Relaxed structures: amorphous Co60Hf19B16Si5

A learned potential made each cell by melting and quenching, and DFT then relaxed it at 0 K.

A cell of the glass, with its volume free (16 B, 60 Co, 19 Hf and 5 Si atoms), relaxed in r2SCAN:
100
Lattice="10.5706 0 0 0 10.5706 0 0 0 10.5706" pbc="T T T"
Co 4.917 5.674 0.041
Co 9.774 7.225 0.049
B 9.12 9.525 0.047
B 1.813 1.531 0.228
B 8.899 0.711 0.313
Hf 10.206 4.6 0.396
Co 2.369 5.306 0.411
Hf 1.742 8.222 0.764
Co 7.757 8.373 0.863
B 4.549 8.088 0.959
Co 0.142 10.542 1.003
Hf 3.716 3.105 1.164
Hf 6.977 4.067 1.234
Co 6.331 1.476 1.451
Si 9.184 2.248 1.661
Co 6.169 6.793 1.665
Co 0.925 2.515 1.757
Co 3.591 6.638 1.799
Co 5.921 9.407 1.772
Co 2.303 0.44 1.856
Co 8.632 6.235 1.879
B 1.614 4.305 1.996
Co 8.257 0.048 2.151
B 5.068 5.18 2.308
Co 0.931 6.144 2.414
Hf 9.761 8.445 2.503
Co 3.647 9.129 2.505
Co 4.434 1.004 2.56
Co 9.568 4.201 2.863
Co 5.275 3.335 3.349
Co 3.247 4.931 3.289
B 2.409 7.324 3.297
Co 7.363 8.253 3.311
Co 1.356 9.177 3.306
Co 7.655 2.626 3.351
Co 2.724 2.364 3.515
Hf 0.205 0.838 3.614
B 9.93 5.993 3.758
Hf 4.957 7.38 3.819
Hf 6.225 0.136 4.063
Hf 7.474 5.371 4.057
Si 3.016 0.007 4.279
Hf 1.023 4.045 4.384
Co 0.809 7.142 4.688
Co 8.634 9.671 4.719
B 10.412 8.896 4.819
Si 8.43 1.332 4.92
Co 8.907 7.332 4.975
Co 2.894 8.375 4.958
Co 4.355 1.55 5.185
Co 3.744 3.762 5.327
Co 5.22 5.535 5.395
Co 2.79 6.003 5.42
Co 9.196 3.318 5.627
Co 1.943 1.82 5.687
Hf 6.416 3.071 5.76
Co 4.777 9.581 5.809
Co 1.287 9.823 5.75
Co 10.158 0.86 6.223
B 4.266 7.522 6.176
Hf 6.764 8.14 6.299
Co 7.494 0.109 6.539
B 0.343 2.782 6.508
Hf 10.233 5.596 6.523
B 5.596 0.806 6.558
Co 7.511 5.563 6.633
Co 9.818 8.76 6.843
B 8.625 7.117 7.324
Hf 3.205 0.157 7.356
Hf 2.301 4.052 7.406
Co 4.559 2.496 7.517
Hf 1.955 7.703 7.492
B 0.767 10.069 7.65
Si 8.203 3.698 7.752
Hf 5.068 5.903 7.831
Co 1.051 1.638 8.044
Co 4.46 8.449 8.018
Co 6.841 1.83 8.06
Co 5.945 10.193 8.299
Co 10.326 3.579 8.365
B 10.065 7.258 8.352
Hf 9.151 0.357 8.508
Co 8.865 5.663 8.834
Co 8.116 8.322 8.888
Co 0.868 5.909 9.039
B 2.887 5.696 9.075
Co 6.563 4.275 9.192
Co 3.241 1.828 9.337
Co 0.039 8.927 9.273
Co 4.105 4.028 9.353
Co 1.662 10.452 9.592
Co 3.523 7.442 9.813
Co 5.592 2.15 9.897
Co 1.647 3.417 9.862
Co 8.175 2.463 9.96
Co 5.846 8.271 9.958
Co 10.449 1.943 10.169
Si 7.307 6.398 10.237
Co 7.115 10.464 10.338
Hf 4.21 10.397 10.556

A cell of the glass, with its volume free (16 B, 60 Co, 19 Hf and 5 Si atoms), relaxed in r2SCAN:
100
Lattice="10.5775 0 0 0 10.5775 0 0 0 10.5775" pbc="T T T"
B 2.301 10.266 0.09
B 5.066 4.345 0.2
Co 1.715 8.238 0.225
Co 4.013 0.608 0.608
Co 7.079 4.211 0.604
B 9.131 0.997 0.701
Co 3.464 2.996 0.695
Hf 4.362 8.517 0.671
Co 0.35 10.424 0.725
B 0.34 4.85 0.892
Co 9.286 8.544 0.923
Hf 3.025 5.609 1.236
Co 7.47 0.021 1.372
B 5.833 1.21 1.393
Co 1.77 1.557 1.413
Co 5.762 6.077 1.442
Co 10.223 2.543 1.454
Co 7.946 2.442 1.694
Co 9.148 4.853 1.841
Co 0.465 6.673 1.761
B 9.051 6.845 2.049
B 0.557 8.744 1.984
Co 5.166 3.621 2.093
Co 2.388 9.819 2.139
B 2.205 7.76 2.154
Hf 7.056 8.198 2.457
Co 1.002 4.248 2.609
Co 5.288 10.095 2.705
Hf 9.62 0.092 2.931
Co 3.997 7.921 2.997
Hf 3.845 1.548 3.069
Co 7.119 4.085 3.166
Co 6.538 1.718 3.274
B 1.504 0.471 3.422
Co 9.696 8.094 3.403
B 7.154 10.421 3.506
Si 3.008 4.071 3.745
Co 8.096 6.106 3.718
Co 2.244 6.209 3.756
Co 1.349 2.315 3.875
Hf 5.14 5.865 3.914
Si 10.469 5.907 3.872
Hf 9.427 3.236 4.086
B 3.975 9.533 4.222
Hf 1.386 8.685 4.396
Co 5.1 3.306 4.629
Co 5.568 8.514 4.809
Co 7.84 9.077 4.798
Co 2.804 0.368 4.914
Co 8.377 0.929 4.945
Co 0.332 0.498 5.134
B 7.234 4.802 5.106
B 9.754 9.41 5.078
Co 1.003 4.388 5.252
Co 3.39 7.601 5.389
Co 7.185 2.82 5.47
Hf 5.751 0.522 5.554
Co 6.882 6.791 5.579
Co 3.576 5.199 5.779
Hf 3.018 2.713 6.094
Hf 9.249 7.179 6.058
Co 0.144 2.466 6.415
Co 5.849 4.796 6.546
Co 4.11 9.534 6.56
Co 0.265 8.911 6.788
Co 6.772 8.845 6.948
Hf 1.534 6.136 6.961
Hf 1.877 0.309 7.208
Hf 9.067 10.575 7.17
Si 5.632 2.762 7.316
Hf 4.81 7.078 7.363
Hf 8.509 3.554 7.468
Co 2.356 8.37 7.512
Co 7.304 6.273 7.881
Co 4.377 1.093 8.092
Co 6.917 1.061 8.084
Co 0.775 3.926 8.106
B 5.506 9.936 8.111
Co 9.63 5.739 8.385
Co 8.627 8.196 8.526
B 7.269 9.728 8.737
Hf 3.583 4.202 8.807
Co 0.207 7.739 8.879
Co 6.369 4.352 8.955
Co 3.541 9.633 9.089
Co 0.893 9.866 9.132
Hf 0.004 1.745 9.338
Si 2.95 6.988 9.324
Co 6.214 8.12 9.364
Co 2.618 1.529 9.522
Co 1.006 5.823 9.825
Co 5.08 6.162 9.848
Co 8.926 10.338 9.815
Co 8.033 2.225 9.877
Si 9.45 4.118 10.103
Co 5.941 10.526 10.113
Co 5.518 2.373 10.161
Hf 8.083 6.484 10.415
Co 1.413 3.552 10.498
B 7.531 9.071 10.531

A cell of the glass, with its volume free (16 B, 60 Co, 19 Hf and 5 Si atoms), relaxed in r2SCAN:
100
Lattice="10.5528 0 0 0 10.5528 0 0 0 10.5528" pbc="T T T"
B 8.907 6.213 0.31
B 8.683 0.635 0.577
Co 1.504 3.354 0.638
Co 9.878 4.435 0.744
Co 7.464 4.864 0.656
Si 3.461 2.247 0.949
Co 3.354 7.951 0.901
Co 5.578 6.232 1.004
Co 9.888 9.554 1.025
Co 1.081 0.905 1.106
Co 8.209 2.619 1.117
Hf 0.526 6.949 1.082
Hf 3.185 5.22 1.194
Co 6.469 0.814 1.264
Co 3.687 10.443 1.319
Co 8.123 7.595 1.427
Co 5.747 8.677 1.502
B 10.407 2.787 1.695
Co 5.562 3.486 1.726
B 4.434 7.129 2.442
Co 9.598 1.128 2.456
Co 9.091 5.765 2.513
Co 0.831 4.511 2.646
B 4.069 8.801 2.722
B 5.411 10.223 2.708
B 2.826 1.182 2.836
Hf 1.606 9.564 2.784
Hf 7.962 9.727 2.769
Co 4.817 1.567 2.873
Co 3.081 3.282 2.928
Co 2.263 6.868 2.998
Co 6.624 6.878 3.141
Co 7.244 2.044 3.167
Co 1.047 2.145 3.224
Co 9.206 3.517 3.202
Co 7.06 4.561 3.208
Co 4.601 5.368 3.358
B 0.328 6.277 3.443
Co 10.131 8.172 3.351
Co 5.895 8.798 4.098
Co 3.826 10.243 4.067
Co 10.343 0.015 4.524
B 8.593 0.951 4.477
B 10.372 4.965 4.452
Hf 5.148 3.35 4.7
B 6.04 5.787 4.793
Hf 2.22 4.654 4.916
Hf 8.691 6.648 4.887
Hf 3.843 7.408 4.871
Hf 6.235 0.517 5.017
Co 0.904 6.858 5.233
Hf 2.129 1.141 5.283
Co 7.737 2.738 5.333
B 10.321 8.628 5.291
Co 8.349 9.313 5.31
Hf 10.175 2.739 5.417
Co 1.778 9.044 5.468
Co 6.524 7.417 5.919
Co 7.198 4.779 6.109
Co 4.315 1.241 6.246
Co 4.551 9.333 6.486
Co 10.162 5.095 6.612
B 6.712 9.296 6.611
Co 3.472 3.274 6.659
Co 10.51 9.753 6.946
Hf 4.901 5.506 7.015
Hf 8.48 0.729 7.132
Co 2.308 5.717 7.319
Co 1.055 3.279 7.42
Si 8.033 6.38 7.528
Co 2.458 9.994 7.523
Co 8.668 3.375 7.644
Hf 0.241 7.357 7.642
Hf 6.059 2.663 7.724
Si 3.23 7.802 7.7
Co 8.234 8.636 7.748
Si 0.873 1.022 7.842
Co 6.162 0.057 7.964
Co 5.784 7.985 8.155
Si 4.034 0.784 8.321
Co 6.808 4.858 8.691
Hf 3.066 3.713 9.011
Co 9.159 5.285 9.176
Co 9.682 10.279 9.246
Co 0.814 4.994 9.35
Co 4.294 6.427 9.395
Co 7.664 1.52 9.553
B 8.073 3.56 9.626
Co 2.076 6.861 9.578
Co 4.302 9.369 9.624
Co 2.322 1.298 9.665
Hf 10.194 2.36 9.716
Co 7.253 6.933 9.746
Co 9.506 7.904 9.812
Hf 1.56 9.376 9.944
Hf 7.216 9.54 10.03
Co 5.079 1.645 10.076
Co 5.166 4.337 10.097
B 5.415 7.808 10.276
B 6.586 2.97 10.429

A cell of the glass, with its volume free (16 B, 60 Co, 19 Hf and 5 Si atoms), relaxed in r2SCAN:
100
Lattice="10.5686 0 0 0 10.5686 0 0 0 10.5686" pbc="T T T"
Co 10.027 4.047 0.076
Hf 8.762 6.402 0.214
Hf 9.727 0.83 0.33
Co 4.087 4.928 0.315
Co 4.935 7.39 0.34
Co 4.182 2.284 0.447
Co 8.815 8.899 0.482
Hf 6.937 2.15 0.62
Co 2.654 6.757 0.708
Hf 5.272 10.107 0.739
B 1.436 0.699 0.836
Hf 0.957 8.867 0.921
B 8.181 4.255 1.126
Co 6.368 5.108 1.126
Si 0.673 5.906 1.063
Co 1.272 2.796 1.493
B 7.618 10.389 1.507
Si 9.625 2.948 2.014
Co 2.52 4.596 2.019
Co 3.47 8.541 2.139
Hf 6.728 7.828 2.25
Co 4.323 6.221 2.379
Hf 3.084 0.923 2.53
Co 9.961 7.387 2.498
Co 8.201 5.746 2.579
Si 9.383 9.585 2.631
Co 0.512 0.729 2.735
Co 5.909 1.083 2.736
Co 8.456 1.235 2.663
Hf 4.906 3.605 2.748
Co 7.468 3.519 2.913
Co 10.478 4.893 2.895
Co 1.818 6.582 3.079
Co 7.403 9.962 3.833
Co 4.322 9.94 4.033
Co 6.109 5.651 4.06
Hf 1.33 9.04 4.145
Co 9.658 2.954 4.248
Hf 1.645 3.297 4.169
Co 3.932 7.505 4.195
Co 8.143 7.438 4.251
Co 7.305 1.893 4.568
Co 4.541 1.993 4.729
Co 8.741 4.968 4.698
Co 3.678 5.063 4.671
B 5.931 0.445 4.788
Co 10.464 6.554 4.751
Hf 9.782 0.649 4.926
B 6.785 3.828 4.89
Co 2.348 0.698 5.159
Co 2.126 6.834 5.421
Hf 5.931 8.529 5.47
B 7.474 0.093 5.759
Hf 9.041 8.633 6.226
Co 2.98 9.053 6.233
Co 3.052 2.761 6.324
Co 5.179 4.113 6.296
Co 4.61 0.301 6.399
Co 0.704 2.238 6.377
Hf 7.268 5.827 6.409
Co 6.46 1.79 6.619
Co 4.483 6.63 6.595
Hf 8.732 3.132 6.682
Co 0.647 10.069 6.729
Si 10.029 5.743 6.972
Hf 2.281 5.063 7.186
Co 0.734 7.642 7.213
B 4.74 2.33 7.357
B 2.752 7.494 7.417
Co 8.754 0.599 7.487
Co 6.657 10.152 7.513
Co 6.81 7.756 7.773
Hf 2.705 0.698 7.937
B 1.803 2.915 8.08
Co 0.107 3.864 8.334
Co 0.141 1.454 8.44
Co 9.056 7.392 8.432
Hf 4.589 8.849 8.412
B 7.17 1.466 8.516
Co 6.4 3.343 8.486
B 8.147 9.187 8.492
Co 8.536 4.964 8.581
Co 3.829 3.444 8.754
Co 5.204 1.073 8.932
Hf 5.666 5.802 8.944
Co 1.961 8.808 8.92
Co 10.07 9.681 8.906
Co 3.201 6.507 9.108
Co 8.675 2.585 9.238
Co 0.51 6.053 9.303
B 0.163 7.936 9.264
B 1.135 0.072 9.769
Co 7.47 10.533 9.807
Co 1.775 2.118 9.97
Co 1.982 4.428 10.045
Si 6.86 8.23 9.999
B 7.389 4.284 10.057
B 5.465 3.744 10.213
Co 3.057 10.539 10.438
B 3.313 8.551 10.531
